Relaxed structures: amorphous SiO2/HfO2 with an oxide layer of 50% B and 50% Ta

Each slab has the added oxide between SiO2 below and HfO2 above. Learned potentials melted, quenched and relaxed it. DFT then relaxed only its middle, for up to 12 steps.

A slab (B4Hf24O112Si24Ta4), relaxed in r2SCAN:
168
Lattice="10.5 0 0 0 10.5 0 0 0 29" pbc="T T F"
O 3.967 4.629 5.205
O 3.258 1.998 5.441
O 1.226 3.705 5.497
O 4.621 7.228 5.538
Si 2.859 3.557 5.8
O 6.643 5.344 5.868
Si 5.016 5.669 5.952
O 9.304 4.615 6.248
O 6.356 9.007 6.203
O 9.648 1.973 6.269
O 8.404 7.239 6.306
O 3.869 9.921 6.257
O 8.76 9.915 6.43
Si 10.417 3.417 6.479
Si 4.815 8.59 6.472
Si 8.084 5.656 6.633
Si 3.644 0.997 6.687
Si 7.81 8.662 6.835
Si 8.967 0.831 7.218
O 5.014 1.647 7.276
O 2.965 3.715 7.412
O 4.716 5.544 7.53
O 2.458 1.23 7.83
O 7.546 1.38 7.776
O 0.539 3.223 7.998
O 4.599 8.04 8.002
O 2.336 6.853 8.186
O 8.011 5.58 8.262
Si 6.07 1.26 8.423
Si 2.073 2.758 8.364
Si 3.93 6.607 8.428
O 9.85 0.458 8.512
O 7.625 8.585 8.468
O 5.637 10.237 8.791
O 10.43 6.488 8.986
O 0.984 8.976 9.077
Si 1.228 7.374 9.235
Si 9.101 5.663 9.504
O 5.866 2.238 9.62
Si 6.698 9.313 9.618
Si 0.257 10.276 9.653
O 2.542 3.236 9.83
O 9.069 4.053 9.97
O 4.06 6.301 9.976
O 1.227 0.932 10.327
O 7.49 10.476 10.504
O 1.688 7.062 10.745
O 6.071 8.264 10.669
O 4.812 4.214 10.898
O 8.904 6.385 10.958
O 9.87 9.858 10.97
Si 5.572 2.819 11.071
Si 3.267 3.516 11.293
Si 3.093 6.473 11.255
O 9.588 1.918 11.433
Si 8.613 3.348 11.359
Si 8.682 0.296 11.538
O 7.11 2.83 11.643
Si 0.875 1.673 11.729
O 4.217 2.174 11.8
O 1.706 2.997 12.128
O 2.861 5.043 12.056
O 3.795 7.623 12.103
Si 5.381 7.972 12.121
Si 9.374 5.922 12.483
O 8.951 4.326 12.558
O 0.418 5.891 12.922
O 6.011 6.711 12.928
O 8.237 0.414 13.021
O 0.99 0.691 12.971
O 5.428 9.341 12.98
O 8.449 6.737 13.483
Hf 1.601 4.651 13.997
B 0.719 0.637 14.313
B 8.641 0.838 14.376
O 8.594 2.27 14.609
Ta 6.89 6.518 14.645
Si 5.034 9.302 14.559
O 9.985 0.192 14.663
O 0.081 3.634 14.679
O 3.522 8.676 14.778
B 9.198 3.486 14.908
O 3.368 3.815 14.924
O 5.192 0.225 15.235
O 5.993 8.098 15.151
O 7.883 0.024 15.294
O 1.606 1.021 15.271
O 2.102 6.151 15.255
O 0.684 8.508 15.371
O 8.488 4.569 15.453
O 5.746 5.221 15.599
O 8.225 7.23 15.875
Ta 2.304 7.878 15.93
Hf 9.308 9.076 16.105
Ta 4.536 3.905 16.36
Hf 6.509 0.499 16.741
O 5.706 2.479 16.995
O 2.35 9.662 17.099
Ta 1.767 0.97 17.169
O 3.048 2.367 17.165
Hf 8.756 5.725 17.229
O 10.308 0.119 17.269
O 10.385 4.665 17.405
O 7.883 9.512 17.45
O 10.073 7.57 17.54
O 8.475 1.738 17.579
O 5.249 9.646 17.619
B 9.748 1.336 17.668
O 3.285 7.432 17.704
O 3.822 4.586 17.988
O 0.336 2.121 18.098
O 7.34 4.473 18.255
O 7.16 7.152 18.452
Hf 3.675 9.351 18.726
O 6.652 0.634 19.018
O 2.901 0.706 18.979
Hf 7.239 2.52 19.129
Hf 3.605 2.617 19.194
Hf 0.146 4.106 19.225
Hf 7.053 9.091 19.16
Hf 3.326 6.356 19.442
Hf 0.061 7.441 19.439
O 1.416 5.776 19.472
O 9.284 5.798 19.475
Hf 7.006 5.78 19.779
O 2.023 8.305 19.833
O 5.42 3.068 19.907
O 1.957 3.322 19.911
O 5.165 8.574 19.944
O 8.926 3.187 19.965
O 5.112 5.727 19.964
O 8.915 8.624 19.964
O 0.111 1.897 21.562
O 3.616 1.897 21.567
O 7.113 1.899 21.565
O 0.114 7.146 21.563
O 3.616 7.147 21.566
O 7.109 7.148 21.567
O 0.115 4.422 21.758
O 3.617 4.424 21.758
O 7.11 4.425 21.76
O 0.114 9.674 21.758
O 3.616 9.674 21.759
O 7.112 9.676 21.757
Hf 1.866 3.308 22.046
Hf 5.363 3.307 22.05
Hf 8.863 3.309 22.047
Hf 1.864 8.56 22.044
Hf 5.364 8.557 22.048
Hf 8.863 8.56 22.047
Hf 0.115 0.647 23.147
Hf 3.616 0.643 23.15
Hf 7.115 0.645 23.149
Hf 0.115 5.894 23.146
Hf 3.616 5.894 23.149
Hf 7.113 5.893 23.151
O 1.86 1.94 23.519
O 5.368 1.938 23.525
O 8.866 1.938 23.522
O 1.861 7.188 23.516
O 5.364 7.187 23.523
O 8.866 7.185 23.517
O 1.867 4.746 23.573
O 5.362 4.744 23.581
O 8.863 4.744 23.573
O 1.867 9.998 23.571
O 5.365 9.995 23.576
O 8.863 9.996 23.573

A slab (B4Hf24O112Si24Ta4), relaxed in r2SCAN:
168
Lattice="10.5 0 0 0 10.5 0 0 0 30" pbc="T T F"
O 2.502 4.258 5.496
O 5.231 5.897 5.718
O 10.445 3.09 5.914
Si 3.899 4.96 6.145
O 7.493 2.953 6.34
O 7.966 6.501 6.375
Si 1.437 3.488 6.509
O 4.702 3.563 6.473
Si 9.06 3.06 6.855
Si 6.396 6.218 6.862
O 0.376 6.528 6.888
O 3.147 6.063 7.118
O 2.119 2.193 7.173
Si 6.14 3.351 7.222
Si 9.309 6.097 7.258
O 9.16 4.525 7.499
O 5.918 7.503 7.718
O 6.425 4.864 7.799
Si 1.668 5.991 7.808
O 9.197 1.808 7.888
O 1.319 4.409 7.869
O 5.834 2.175 8.292
O 3.481 0.656 8.538
O 5.696 10.062 8.456
Si 2.323 1.757 8.725
O 9.209 6.753 8.706
Si 6.169 8.598 8.877
Si 5.029 0.92 8.956
O 7.749 8.847 9.069
O 0.892 1.212 9.247
O 1.892 6.64 9.288
Si 9.854 1.72 9.37
O 2.967 2.823 9.793
O 9.964 3.274 9.771
Si 8.702 7.772 9.828
O 8.976 0.818 10.332
O 5.586 8.333 10.432
O 4.919 1.221 10.555
O 9.662 8.766 10.686
Si 1.927 6.247 10.866
O 7.925 6.876 10.915
Si 3.773 2.238 11.11
Si 10.106 4.007 11.181
O 0.655 5.249 11.155
O 3.341 5.577 11.302
Si 8.909 10.071 11.342
O 8.587 4.414 11.53
O 5.989 5.371 11.67
O 1.817 7.627 11.716
O 7.361 9.808 11.667
Si 7.573 5.612 11.853
Si 6.012 8.964 11.908
O 2.589 1.635 12.047
O 4.508 3.346 11.98
O 0.119 2.822 12.163
Si 4.524 4.936 12.215
O 4.861 9.847 12.613
O 9.609 10.484 12.715
Si 1.441 2.339 12.95
O 6.348 7.989 13.228
Si 1.901 7.804 13.33
O 7.873 5.925 13.403
O 1.977 3.705 13.638
O 4.309 5.262 13.787
O 0.946 9.007 13.83
O 1.375 6.379 13.876
O 3.375 8.125 13.911
O 1.026 1.194 14.007
Si 0.096 10.368 13.958
Si 7.171 7.059 14.292
Si 1.356 4.92 14.526
Ta 4.448 9.635 14.53
O 4.55 1.039 14.574
O 10.271 4.617 14.782
O 8.309 7.668 15.249
B 4.245 2.173 15.266
O 5.189 3.199 15.343
O 6.097 6.373 15.312
O 9.751 10.348 15.338
O 8.306 3.403 15.494
B 9.645 3.666 15.564
Ta 4.659 5.261 15.718
O 2.373 4.974 15.816
O 5.859 9.3 15.773
O 3.07 2.316 15.91
O 3.165 9.729 15.957
O 10.431 2.983 16.436
B 10.337 10.104 16.555
Hf 6.872 3.118 16.781
O 0.5 6.662 16.832
O 0.934 0.405 16.918
O 3.828 6.55 16.865
Hf 9.006 7.26 17.035
O 6.377 1.173 17.107
Hf 1.608 2.395 17.209
O 5.624 4.592 17.273
O 9.912 9.079 17.314
O 8.383 5.358 17.513
Ta 2.078 6.138 17.583
Ta 6.244 9.86 17.581
Hf 2.577 9.924 17.805
O 7.307 8.264 17.914
O 1.957 4.257 18.157
O 3.087 1.306 18.443
O 2.431 7.947 18.466
O 4.624 9.445 18.471
O 7.645 3.045 18.748
O 0.685 2.348 19.181
O 0.951 9.885 19.226
O 7.462 10.35 19.184
Hf 8.033 5.031 19.384
O 9.201 7.034 19.353
O 1.214 6.139 19.516
O 4.339 6.123 19.902
O 6.681 6.48 19.906
Hf 0.918 4.202 19.961
Hf 0.642 8.04 20.04
Hf 7.75 8.404 20.028
B 5.578 5.621 20.131
Hf 4.159 8.07 20.148
Hf 7.48 1.648 20.197
Hf 3.748 2.092 20.292
O 5.554 1.407 20.416
Hf 0.57 0.835 20.506
O 5.965 4.37 20.528
O 9.473 4.329 20.6
O 5.881 8.885 20.747
O 2.635 3.807 20.771
O 2.44 8.708 20.834
O 9.523 9.126 20.767
O 9.242 1.278 20.887
O 2.482 0.943 21.097
O 0.677 2.591 22.355
O 4.175 2.591 22.356
O 7.677 2.594 22.355
O 0.678 7.842 22.357
O 4.176 7.842 22.358
O 7.68 7.843 22.358
O 7.682 5.12 22.549
O 7.681 10.369 22.549
O 0.683 5.119 22.552
O 4.181 5.118 22.552
O 0.681 10.367 22.551
O 4.18 10.367 22.552
Hf 2.431 4.003 22.841
Hf 5.931 4.005 22.839
Hf 9.431 4.005 22.839
Hf 2.43 9.254 22.843
Hf 5.93 9.255 22.841
Hf 9.43 9.255 22.842
Hf 0.681 1.34 23.939
Hf 4.181 1.34 23.94
Hf 7.682 1.341 23.938
Hf 0.683 6.59 23.942
Hf 4.183 6.588 23.942
Hf 7.683 6.59 23.941
O 2.427 2.633 24.314
O 5.928 2.635 24.311
O 9.428 2.635 24.311
O 2.428 7.883 24.317
O 5.929 7.884 24.313
O 9.431 7.884 24.315
O 2.432 0.192 24.366
O 5.933 0.193 24.365
O 9.431 0.193 24.365
O 2.434 5.441 24.367
O 5.934 5.443 24.365
O 9.432 5.443 24.365

A slab (B4Hf24O112Si24Ta4), relaxed in r2SCAN:
168
Lattice="10.5 0 0 0 10.5 0 0 0 29" pbc="T T F"
O 4.016 4.548 5.199
O 1.372 5.433 5.318
O 9.2 5.596 5.271
O 5.059 8.904 5.279
O 6.581 5.103 5.405
O 3.246 7.139 5.378
O 7.426 7.683 5.444
O 7.062 10.428 5.517
O 5.934 2.507 5.562
O 8.515 2.015 5.666
O 2.529 9.743 5.657
O 0.161 3.307 5.839
Si 2.9 5.617 5.786
Si 5.436 4.038 5.87
Si 7.759 6.128 5.853
Si 6.535 8.962 5.946
O 0.315 0.647 5.968
Si 0.003 4.905 5.992
Si 3.629 8.592 5.95
Si 7.073 1.446 6.096
Si 9.963 1.967 6.369
Si 1.467 10.311 6.742
O 2.956 5.472 7.411
O 5.168 4.098 7.485
O 7.894 6.068 7.464
O 0.84 8.974 7.46
O 10.377 5.223 7.591
O 3.792 8.636 7.586
O 6.391 8.9 7.585
O 7.075 1.338 7.715
O 2.117 0.875 7.815
O 5.305 6.587 7.945
O 9.82 1.981 7.988
Si 4.356 5.309 8.21
O 4.625 1.343 8.294
Si 5.158 8.145 8.327
O 8.674 9.519 8.344
Si 9.157 5.873 8.444
Si 10.166 8.861 8.587
Si 6.115 1.557 8.947
Si 3.156 1.292 8.977
O 9.84 7.304 8.962
Si 10.051 1.079 9.387
O 0.252 10.075 9.535
O 8.487 4.981 9.639
O 2.741 2.709 9.738
O 6.791 2.834 9.658
Si 7.807 10.021 9.672
O 6.329 0.194 9.789
O 4.355 5.136 9.822
O 5.048 8.448 9.889
O 3.198 0.169 10.138
O 8.669 0.798 10.179
O 0.407 1.992 10.34
Si 7.66 3.885 10.561
O 7.609 8.705 10.606
Si 1.683 2.643 11.017
Si 6.12 8.253 11.102
Si 5.178 5.351 11.22
O 6.034 6.693 11.345
O 6.4 4.339 11.482
O 8.812 3.385 11.566
Si 3.223 0.314 11.743
O 0.98 3.852 11.875
O 2.408 1.68 12.106
O 4.707 0.517 12.349
O 4.052 5.263 12.379
O 2.53 9.478 12.361
O 5.792 8.932 12.512
Si 10.021 3.495 12.626
B 5.475 10.126 13.08
O 10.265 2.035 13.312
O 9.721 4.579 13.787
O 7.522 2.08 13.921
Si 2.108 9.415 13.921
O 0.501 9.794 14.033
O 4.601 2.973 14.161
Ta 3.904 4.715 14.198
O 5.876 10.451 14.323
O 2.918 0.101 14.663
Ta 10.108 0.807 14.72
O 2.622 8.039 14.655
Ta 6.022 1.835 14.797
B 9.318 4.58 15.106
O 5.071 5.526 15.172
O 2.282 4.763 15.29
O 9.061 5.836 15.64
O 8.714 0.017 15.701
O 9.22 3.432 15.841
O 0.804 1.26 15.99
B 2.864 8.295 16.014
O 6.572 2.912 16.344
Hf 2.774 0.712 16.514
O 4.747 1.209 16.473
O 4.067 8.191 16.636
O 1.801 8.909 16.677
B 8.688 6.358 16.859
O 8.617 7.721 17.027
O 2.839 2.654 17.172
Ta 2.12 4.539 17.163
Hf 8.527 9.652 17.468
Hf 8.34 3.126 17.642
Hf 5.004 2.875 17.703
O 0.398 4.345 17.828
O 8.426 5.502 17.942
O 2.176 6.278 17.927
O 7.675 1.139 18.033
O 3.895 4.565 18.131
O 10.36 10.043 18.277
O 3.234 10.228 18.267
O 6.666 9.404 18.351
Hf 4.796 8.612 18.462
O 6.672 3.747 18.666
Hf 1.415 8.54 18.68
O 5.527 6.846 19.012
O 9.491 2.514 19.172
O 0.027 7.292 19.259
O 4.994 1.764 19.363
O 3.181 7.87 19.539
Hf 10.379 5.39 19.555
Hf 6.746 0.46 19.735
O 1.66 1.913 19.746
Hf 6.793 5.439 19.701
Hf 3.457 5.864 19.721
Hf 10.397 0.915 19.848
Hf 3.227 0.837 19.945
O 1.709 4.897 20.277
O 1.565 9.884 20.305
O 5.047 9.863 20.284
O 8.569 10.264 20.286
O 5.05 4.733 20.409
O 8.622 4.858 20.377
O 3.347 0.674 21.963
O 6.85 0.673 21.961
O 10.347 0.673 21.966
O 3.348 5.922 21.952
O 6.85 5.923 21.951
O 10.348 5.922 21.95
O 3.349 3.393 22.15
O 6.846 3.394 22.151
O 10.347 3.394 22.152
O 3.348 8.648 22.155
O 6.847 8.646 22.155
O 10.348 8.647 22.156
Hf 1.598 4.508 22.433
Hf 5.097 4.507 22.435
Hf 8.596 4.509 22.433
Hf 1.598 9.761 22.448
Hf 5.099 9.76 22.445
Hf 8.598 9.761 22.446
Hf 3.348 1.924 23.545
Hf 6.847 1.922 23.544
Hf 10.346 1.926 23.547
Hf 3.347 7.169 23.538
Hf 6.847 7.169 23.538
Hf 10.347 7.168 23.538
O 1.599 0.628 23.922
O 5.102 0.626 23.919
O 8.596 0.627 23.922
O 1.597 5.873 23.907
O 5.099 5.873 23.908
O 8.6 5.874 23.908
O 1.598 3.07 23.962
O 5.096 3.068 23.966
O 8.595 3.07 23.963
O 1.598 8.314 23.966
O 5.096 8.314 23.967
O 8.595 8.314 23.966

A slab (B4Hf24O112Si24Ta4), relaxed in r2SCAN:
168
Lattice="10.5 0 0 0 10.5 0 0 0 29" pbc="T T F"
O 6.726 3.791 5.018
O 4.233 2.712 5.088
O 1.91 1.123 5.478
O 9.252 4.657 5.515
Si 5.255 3.833 5.704
O 4.84 5.424 5.682
O 0.233 6.815 5.832
O 0.331 9.541 5.853
Si 3.357 1.663 6.005
Si 7.985 3.82 6.046
O 4.16 0.255 6.232
O 8.543 8.26 6.307
O 8.288 2.269 6.365
Si 10.364 5.351 6.47
Si 10.164 8.204 6.467
Si 1.011 0.326 6.579
O 1.026 4.237 6.613
O 6.202 9.382 6.706
O 4.175 7.852 6.838
Si 4.406 6.244 7.048
Si 4.647 9.438 7.085
O 10.489 1.35 7.285
O 2.946 2.609 7.286
O 5.408 3.419 7.3
O 7.623 4.59 7.437
O 3.037 5.492 7.439
Si 7.622 9.087 7.36
Si 8.918 1.454 7.603
Si 2.288 4.052 7.614
O 8.337 10.475 7.697
O 1.908 10.267 7.804
O 9.9 5.67 8.002
O 10.433 8.205 8.081
Si 6.268 4.406 8.29
O 5.475 5.844 8.257
O 4.267 9.809 8.627
O 7.386 8.302 8.745
O 8.599 2.178 9.001
O 1.644 3.849 9.027
Si 10.288 6.881 9.008
Si 2.801 10.37 9.192
O 6.68 3.804 9.725
O 2.528 1.301 9.994
O 0.865 6.139 10.026
O 9.264 7.382 10.178
Si 7.766 2.696 10.29
Si 1.657 4.748 10.332
Si 7.875 8.19 10.255
O 2.634 9.31 10.424
O 3.165 5.222 10.601
O 7.855 9.673 10.884
O 6.866 1.536 10.982
O 6.811 7.364 11.124
O 5.133 9.941 11.204
O 8.868 3.319 11.327
Si 2.088 2.045 11.406
O 1.336 3.521 11.37
Si 6.625 0.03 11.55
Si 3.809 9.062 11.536
O 4.085 7.484 11.596
O 5.426 5.247 11.779
Si 3.952 5.894 11.803
Si 6.657 6.191 12.188
O 1.063 1.111 12.286
O 3.452 2.306 12.286
O 8.048 5.468 12.329
Si 8.924 4.188 12.731
O 3.206 9.498 12.991
O 6.767 10.398 13.136
O 3.193 5.595 13.199
O 10.193 4.825 13.519
B 3.432 2.451 13.656
O 6.253 6.713 13.675
O 8.132 3.236 13.794
O 9.694 10.28 13.783
B 2.634 8.878 14.063
Ta 0.786 0.868 14.161
O 2.393 1.892 14.366
O 4.373 3.124 14.366
B 8.674 2.308 14.623
O 3.157 7.758 14.638
O 1.525 9.461 14.615
Hf 7.985 10.11 14.634
O 10.076 2.24 14.747
Si 3.167 6.149 14.717
O 7.864 1.453 15.283
O 8.226 5.544 15.435
Hf 10.415 5.639 15.372
O 1.931 5.444 15.478
O 4.539 5.708 15.544
Ta 6.563 6.346 15.491
O 10.458 7.561 15.482
O 7.186 8.235 15.478
O 1.267 0.511 16.337
Hf 4.537 3.61 16.262
O 9.119 9.845 16.447
O 6.368 4.245 16.455
Ta 0.493 9.075 16.596
O 3.759 1.799 16.945
O 2.056 8.278 17.278
O 9.94 5.262 17.393
Hf 7.746 8.673 17.433
O 6.975 6.696 17.457
O 6.124 9.769 17.571
Hf 7.95 4.722 17.751
Ta 2.456 0.862 17.896
O 9.768 8.115 18.023
O 3.78 4.18 18.146
O 4.621 6.83 18.344
O 0.764 10.197 18.501
O 8.162 3.003 18.632
O 3.571 10.05 18.803
Hf 3.148 7.824 18.907
O 1.964 2.314 18.98
O 6.014 4.674 19.131
O 1.888 6.189 19.133
O 7.919 0.203 19.244
B 4.652 4.508 19.151
Hf 10.259 6.404 19.262
O 8.293 5.841 19.435
O 7.357 8.377 19.475
Hf 5.851 9.982 19.491
Hf 6.3 6.708 19.627
Hf 9.76 9.906 19.705
Hf 2.086 4.128 19.821
O 5.809 1.327 20.244
Hf 7.85 2.003 20.199
O 0.2 4.636 20.258
O 4.926 8.24 20.32
O 9.821 1.273 20.416
O 4.035 4.671 20.379
O 10.378 8.105 20.385
O 6.575 9.963 21.95
O 1.329 2.967 21.954
O 6.579 2.97 21.953
O 1.327 6.457 21.955
O 6.578 6.46 21.955
O 1.325 9.958 21.951
O 9.3 2.961 22.148
O 4.047 9.956 22.148
O 9.298 9.961 22.142
O 4.051 2.96 22.154
O 4.049 6.458 22.154
O 9.299 6.46 22.151
Hf 5.161 1.208 22.435
Hf 10.413 1.211 22.433
Hf 5.166 4.71 22.441
Hf 10.416 4.71 22.438
Hf 5.161 8.207 22.437
Hf 10.412 8.21 22.434
Hf 2.577 2.957 23.541
Hf 7.827 2.959 23.538
Hf 2.575 6.455 23.543
Hf 7.827 6.46 23.54
Hf 2.574 9.954 23.538
Hf 7.826 9.96 23.534
O 1.279 1.211 23.907
O 6.53 1.213 23.907
O 1.282 4.71 23.916
O 6.533 4.713 23.917
O 1.278 8.207 23.91
O 6.531 8.214 23.908
O 3.719 1.202 23.961
O 8.971 1.208 23.959
O 3.725 4.705 23.967
O 8.975 4.708 23.961
O 3.72 8.207 23.965
O 8.971 8.213 23.959

A slab (B4Hf24O112Si24Ta4), relaxed in r2SCAN:
168
Lattice="10.5 0 0 0 10.5 0 0 0 30" pbc="T T F"
O 2.177 1.953 5.345
O 4.917 3.121 5.607
O 10.025 1.533 5.763
O 7.594 2.522 5.859
O 1.139 9.95 5.865
O 7.888 10.375 5.992
Si 1.027 1.058 6.123
Si 3.613 2.255 6.118
O 4.228 0.771 6.292
Si 8.544 1.323 6.407
Si 6.32 3.353 6.444
O 7.317 7.693 6.389
O 6.665 4.953 6.451
O 0.892 7.412 6.603
O 9.104 5.886 6.724
O 3.289 8.769 6.743
O 0.946 4.78 6.946
Si 1.653 8.799 6.912
Si 7.544 6.204 7.031
Si 7.343 9.203 6.992
Si 0.102 6.146 7.253
Si 4.272 9.977 7.261
O 3.107 3.1 7.418
O 5.803 9.532 7.384
O 1.308 1.248 7.728
O 6.145 2.661 7.922
Si 2.081 4.221 7.953
O 8.712 1.345 8.052
O 3.034 5.487 8.309
O 8.376 9.32 8.272
O 1.35 9.315 8.454
O 3.615 0.023 8.646
O 7.179 6.339 8.61
Si 2.012 0.276 8.84
O 10.498 6.438 8.833
Si 8.544 0.18 9.176
O 1.174 4.012 9.319
Si 5.654 3.009 9.463
O 4.89 4.412 9.606
Si 3.939 5.703 9.617
O 4.917 6.975 9.576
Si 0.115 5.148 9.903
O 7.117 0.343 9.96
Si 6.487 6.866 9.957
O 4.63 1.977 10.146
O 9.145 4.513 10.083
O 9.692 0.278 10.347
O 2.214 0.726 10.363
O 6.982 3.171 10.356
O 6.852 8.34 10.448
Si 3.79 0.843 10.914
O 3.047 5.949 10.913
Si 6.34 9.792 10.928
O 4.729 10.012 10.934
Si 7.814 4.394 10.992
O 6.972 5.782 11.064
O 0.56 5.597 11.383
Si 9.946 0.493 11.967
Si 1.919 6.223 12.024
O 1.569 7.779 12.308
O 0.772 1.345 12.374
O 3.452 1.25 12.463
O 8.143 3.994 12.521
O 6.812 10.017 12.452
O 8.793 1.428 12.61
O 10.098 9.527 12.665
Si 2.067 0.966 13.262
O 2.418 5.544 13.37
O 5.818 8.067 13.353
Si 0.866 8.762 13.378
Si 8.414 2.728 13.471
B 6.281 9.365 13.527
O 1.954 9.92 13.719
O 7.072 2.31 14.327
O 4.904 6.13 14.44
B 5.671 7.233 14.432
O 2.065 1.843 14.637
O 9.421 3.255 14.622
O 0.439 7.973 14.741
O 6.155 10.007 14.698
O 4.384 3.446 15.075
Hf 3.276 5.211 15.083
O 1.302 4.529 15.381
O 6.336 7.585 15.605
O 8.839 6.161 15.716
Ta 6.036 2.781 15.785
Ta 10.069 4.556 15.877
O 8.99 9.431 15.93
O 4.714 1.152 16.118
O 3.737 8.623 16.072
Ta 3.035 2.029 16.232
O 6.781 4.382 16.356
Ta 9.937 7.816 16.399
Hf 5.477 9.519 16.474
O 3.199 6.352 16.802
B 8.59 10.375 16.823
B 3.293 7.724 17
O 3.085 3.636 17.216
O 0.212 6.088 17.165
Hf 6.941 6.488 17.207
O 9.438 0.839 17.271
O 7.292 10.286 17.338
O 2.359 0.892 17.484
O 10.12 3.582 17.494
O 6.507 2.178 17.618
O 0.481 8.476 17.779
O 8.422 7.725 17.881
O 5.735 8.044 17.949
O 5.443 5.398 18.203
O 3.032 8.236 18.283
O 8.17 5.219 18.511
Hf 6.719 3.87 18.72
O 4.849 0.076 18.756
Hf 3.547 4.827 18.839
Hf 10.25 5.162 18.825
Hf 10.135 1.262 19.076
Hf 6.861 0.674 19.235
O 1.633 5.18 19.316
O 4.821 3.214 19.433
Hf 2.92 0.643 19.462
O 1.433 2.315 19.546
O 8.31 2.479 19.486
Hf 1.483 8.302 19.605
O 0.993 10.254 19.584
O 8.762 10.295 19.611
Hf 4.843 8.344 19.778
Hf 8.227 8.27 19.852
O 10.147 7.017 20.043
O 3.654 6.578 20.072
O 6.728 6.909 20.152
O 6.564 9.431 20.236
O 3.151 9.368 20.442
O 6.748 4.237 20.883
O 10.131 4.301 20.85
O 3.212 4.218 21.039
O 3.311 1.699 21.203
O 6.597 1.685 21.185
O 10.116 1.802 21.263
Hf 1.436 3.236 21.37
Hf 8.464 3.2 21.481
Hf 4.961 3.271 21.5
O 1.446 7.692 21.838
O 4.948 7.691 21.833
O 8.46 7.688 21.837
Hf 3.218 6.157 22.035
Hf 6.723 6.155 22.035
Hf 10.218 6.154 22.037
O 1.467 5.169 22.534
O 4.968 5.171 22.532
O 8.467 5.165 22.542
O 1.451 10.262 22.515
O 4.957 10.264 22.503
O 8.451 10.258 22.518
Hf 3.198 0.863 23.052
Hf 6.699 0.863 23.064
Hf 10.197 0.861 23.062
O 1.457 2.199 23.217
O 4.955 2.199 23.22
O 8.458 2.195 23.235
Hf 1.454 8.594 23.644
Hf 4.955 8.599 23.639
Hf 8.457 8.591 23.645
O 3.207 7.344 23.776
O 6.708 7.346 23.773
O 10.208 7.34 23.782
O 3.21 9.785 24.355
O 6.697 9.784 24.364
O 10.203 9.781 24.364
